Relaxed structures: Si0.875Ge0.125/Si0.71875Ge0.15625Sn0.125 on Si0.21875Ge0.78125(110)

Each layer is strained to the substrate's lattice, and an alloy is one quasirandom cell.

Bulk Si0.875Ge0.125, strained in its (110) plane (4 Ge and 28 Si atoms), relaxed in r2SCAN+rVV10:
32
Lattice="7.9224 0 0 0 11.204 0 0 0 7.6285" pbc="T T T"
Si 1.983 4.197 0.961
Si 5.938 4.208 0.957
Si 0 5.558 0.982
Si 3.96 5.579 0.959
Si 1.985 9.816 0.959
Si 5.939 9.842 0.982
Si 0 11.192 0.957
Si 3.962 11.197 0.962
Si 1.983 2.763 2.837
Si 1.981 8.37 2.838
Si 3.965 1.419 2.853
Si 7.919 1.416 2.853
Si 5.939 2.792 2.856
Si 3.968 7.015 2.853
Si 7.915 7.012 2.853
Si 5.941 8.399 2.856
Si 7.9 5.586 4.74
Si 5.939 9.842 4.74
Si 3.984 0.021 4.76
Si 7.901 0.015 4.765
Ge 1.983 4.204 4.76
Si 5.938 4.208 4.765
Si 3.982 5.606 4.763
Ge 1.985 9.823 4.763
Si 3.968 1.412 6.683
Si 7.915 1.412 6.683
Si 1.98 2.769 6.698
Si 5.942 2.795 6.68
Ge 0.02 6.995 6.683
Si 3.943 6.993 6.683
Si 2.007 8.392 6.698
Ge 5.915 8.417 6.68

Bulk Si0.71875Ge0.15625Sn0.125, strained in its (110) plane (5 Ge, 23 Si and 4 Sn atoms), relaxed in r2SCAN+rVV10:
32
Lattice="7.9224 0 0 0 11.204 0 0 0 7.9122" pbc="T T T"
Si 3.917 11.067 0.901
Si 1.955 4.205 0.994
Si 5.951 4.456 0.968
Si 3.897 5.643 1.009
Si 0.054 5.66 0.989
Si 1.968 9.728 0.979
Si 0.053 11.148 1.028
Si 5.959 9.872 1.084
Sn 3.851 1.35 2.937
Si 1.865 2.866 2.931
Si 0.02 7.058 2.934
Si 3.938 7.062 2.937
Si 5.941 8.418 2.948
Si 0.135 1.318 2.957
Sn 6.067 2.902 2.956
Si 1.98 8.402 2.955
Si 5.984 9.84 4.844
Ge 1.959 4.152 4.946
Ge 0.035 5.683 4.948
Ge 3.918 5.661 4.924
Si 0.059 11.151 4.902
Si 5.951 4.405 4.969
Si 1.945 9.698 4.953
Ge 3.915 11.075 5.036
Ge 0.101 1.289 6.929
Sn 5.916 2.813 6.939
Si 1.961 8.385 6.933
Sn 5.966 8.376 6.935
Si 3.849 1.298 6.959
Si 1.994 2.768 6.963
Si 0.141 6.957 6.958
Si 3.825 6.964 6.951

A superlattice of the two layers (18 Ge, 102 Si and 8 Sn atoms), relaxed in r2SCAN:
128
Lattice="7.9224 0 0 0 11.204 0 0 0 31.0813" pbc="T T T"
Si 1.987 4.156 0.945
Si 0.04 5.564 0.98
Si 3.923 5.587 0.965
Si 1.981 9.783 0.971
Si 0.029 11.175 0.993
Si 3.922 11.198 1.01
Si 5.938 4.305 1.081
Si 5.932 9.914 1.06
Si 0.002 1.437 2.86
Si 3.959 1.44 2.876
Si 1.984 2.77 2.852
Si 5.938 2.812 2.9
Si 0.004 7.025 2.855
Si 3.955 7.026 2.861
Si 1.981 8.372 2.863
Si 5.939 8.407 2.875
Si 7.895 5.596 4.746
Si 3.99 0.034 4.775
Si 7.895 0.029 4.773
Ge 1.982 4.223 4.768
Si 5.939 4.213 4.805
Si 3.986 5.615 4.774
Ge 1.985 9.846 4.773
Si 5.938 9.845 4.763
Si 3.969 1.423 6.697
Si 7.914 1.422 6.7
Si 1.98 2.781 6.71
Si 5.942 2.806 6.711
Ge 0.022 7.008 6.69
Si 3.942 7.006 6.695
Si 2.007 8.407 6.707
Ge 5.915 8.427 6.704
Si 1.982 4.211 8.608
Si 5.94 4.228 8.6
Si 0.002 5.575 8.622
Si 3.959 5.595 8.605
Si 1.985 9.822 8.603
Si 5.939 9.85 8.634
Si 0.001 11.199 8.605
Si 3.961 11.203 8.597
Si 3.966 1.432 10.474
Si 7.918 1.428 10.501
Si 1.985 2.771 10.484
Si 5.938 2.801 10.479
Si 3.966 7.027 10.508
Si 7.918 7.021 10.501
Si 1.981 8.386 10.491
Si 5.943 8.412 10.512
Si 7.898 0.038 12.426
Si 3.988 0.052 12.382
Ge 1.988 4.202 12.42
Si 5.936 4.204 12.382
Si 3.985 5.608 12.416
Si 7.9 5.574 12.377
Ge 1.99 9.857 12.41
Si 5.936 9.863 12.392
Si 3.97 1.421 14.315
Si 5.942 2.818 14.304
Ge 0.031 7.015 14.29
Si 3.933 7.009 14.33
Si 1.999 8.39 14.316
Ge 5.925 8.413 14.316
Si 7.914 1.428 14.361
Si 1.979 2.782 14.383
Si 5.951 4.347 16.104
Si 3.956 11.074 16.106
Si 0.008 5.647 16.247
Si 1.972 9.766 16.223
Si 0.023 11.171 16.249
Si 1.951 4.246 16.267
Si 3.938 5.629 16.26
Si 5.963 9.805 16.26
Si 0.129 1.298 18.208
Sn 3.849 1.329 18.171
Si 1.861 2.859 18.174
Sn 6.064 2.882 18.169
Si 0.007 7.045 18.184
Si 3.951 7.05 18.181
Si 1.979 8.399 18.183
Si 5.943 8.413 18.18
Si 5.983 9.839 20.074
Si 0.065 11.136 20.149
Ge 1.96 4.136 20.193
Si 5.95 4.397 20.183
Ge 0.038 5.674 20.197
Ge 3.915 5.654 20.167
Si 1.944 9.672 20.198
Ge 3.906 11.062 20.278
Ge 0.104 1.279 22.169
Si 3.848 1.288 22.205
Si 1.996 2.758 22.207
Sn 5.916 2.803 22.163
Si 0.137 6.944 22.209
Si 3.826 6.95 22.197
Si 1.961 8.369 22.182
Sn 5.964 8.369 22.165
Si 1.957 4.193 24.145
Si 5.951 4.429 24.125
Si 0.051 5.642 24.147
Si 1.969 9.722 24.133
Si 3.918 11.065 24.068
Si 3.901 5.626 24.161
Si 5.958 9.865 24.229
Si 0.053 11.139 24.177
Si 0.137 1.304 26.105
Sn 3.848 1.335 26.123
Si 1.862 2.857 26.08
Sn 6.068 2.891 26.135
Si 0.019 7.049 26.082
Si 3.941 7.05 26.078
Si 1.981 8.387 26.102
Si 5.941 8.407 26.089
Si 5.989 9.819 27.99
Si 0.065 11.126 28.039
Ge 1.954 4.156 28.082
Si 5.956 4.411 28.149
Ge 0.037 5.7 28.11
Ge 3.918 5.66 28.066
Si 1.941 9.66 28.11
Ge 3.911 11.04 28.219
Ge 0.107 1.276 30.047
Si 3.848 1.292 30.128
Si 1.998 2.758 30.076
Sn 5.92 2.793 30.108
Si 3.835 6.944 30.102
Si 1.967 8.38 30.117
Sn 5.957 8.383 30.099
Si 0.128 6.936 30.153
